Relaxed crystal structures

CrGeO4 (C2/m), relaxed in r2SCAN+U:
{"group": "C2/m", "cell": {"a": 6.272, "b": 6.281, "c": 2.882, "beta": 91.22}, "sites": [["Cr", "2a", 0, 0, 0], ["Ge", "2d", 0, 0.5, 0.5], ["O", "4g", 0, 0.3071, 0], ["O", "4i", 0.1959, 0, 0.4905]]}
